Relaxed surfaces of KMoTa3N16Si8 (P-6m2)

Miller indices refer to the conventional cell with roughly a = 5.9 Å, c = 11.7 Å. A slab's termination, or an adsorbate's site, needn't be the most stable one. Unless it was free, the lattice is the bulk crystal's, which may come from another functional.

A (0001) slab (2 K, 2 Mo, 32 N, 16 Si and 6 Ta atoms), relaxed in r2SCAN:
58
Lattice="5.8696 0 0 0 10.1664 0 0 0 27.6484" pbc="T T F"
K 0 10.16 8.069
N 1.455 0.837 10.307
N 4.415 0.837 10.307
N 0 3.38 10.314
N 2.935 3.386 10.308
N 1.469 5.933 10.316
N 4.4 5.933 10.316
N 0 8.493 10.315
N 2.935 8.482 10.33
Si 2.935 1.703 10.84
Si 1.467 4.237 10.84
Si 4.402 4.237 10.84
Si 0 6.769 10.837
Si 0 1.713 10.891
Si 2.935 6.773 10.855
Si 1.478 9.313 10.905
Si 4.391 9.313 10.905
N 2.935 1.681 12.538
N 0 6.791 12.54
N 0 1.7 12.583
N 1.451 4.223 12.554
N 4.419 4.223 12.554
N 2.935 6.805 12.566
N 1.48 9.315 12.596
N 4.389 9.315 12.596
Mo 0 -0.001 13.846
Ta 2.935 0.032 13.848
Ta 1.495 2.524 13.818
Ta 4.374 2.524 13.818
Ta 0 5.115 13.8
Mo 2.935 5.082 13.802
Ta 1.44 7.607 13.83
Ta 4.43 7.607 13.83
N 0 1.722 15.082
N 2.935 1.708 15.108
N 1.455 4.232 15.052
N 4.415 4.232 15.052
N 0 6.765 15.11
N 2.935 6.783 15.065
N 1.484 9.307 15.095
N 4.386 9.307 15.095
Si 1.457 4.23 16.744
Si 4.413 4.23 16.744
Si 0 1.689 16.794
Si 2.935 1.686 16.811
Si 0 6.786 16.808
Si 2.935 6.796 16.757
Si 1.467 9.32 16.808
Si 4.402 9.32 16.808
N 1.465 0.85 17.332
N 4.404 0.85 17.332
N 0 3.399 17.319
N 2.935 3.409 17.333
N 1.48 5.92 17.342
N 4.39 5.92 17.342
N 0 8.469 17.34
N 2.935 8.463 17.335
K 2.935 5.077 19.58

A (0001) slab (1 K, 1 Mo, 16 N, 8 Si and 3 Ta atoms), relaxed in r2SCAN with the first 12 atoms held:
29
Lattice="5.8696 0 0 -2.9348 5.0832 0 0 0 25.1208" pbc="T T F"
Mo 0 0 11.297
Ta 2.935 0.033 11.297
Ta 1.496 2.525 11.297
Ta 4.373 2.525 11.297
N 0 1.71 12.545
N -1.453 4.228 12.545
N 1.453 4.228 12.545
N 2.935 1.694 12.585
Si 0 1.702 14.246
Si -1.461 4.232 14.246
Si 1.461 4.232 14.246
Si 2.935 1.694 14.289
N 1.465 0.846 7.832
N 4.404 0.846 7.832
N 0 3.389 7.831
N 2.935 3.391 7.832
Si 0 1.697 8.318
Si 2.935 1.694 8.302
Si -1.465 4.235 8.318
Si 1.465 4.235 8.318
N 2.935 1.694 10.039
N 0 1.711 10.057
N -1.453 4.228 10.057
N 1.453 4.228 10.057
N 1.456 0.841 14.84
N 4.413 0.841 14.84
N 0 3.389 14.818
N 2.935 3.402 14.84
K 0 0 17.168
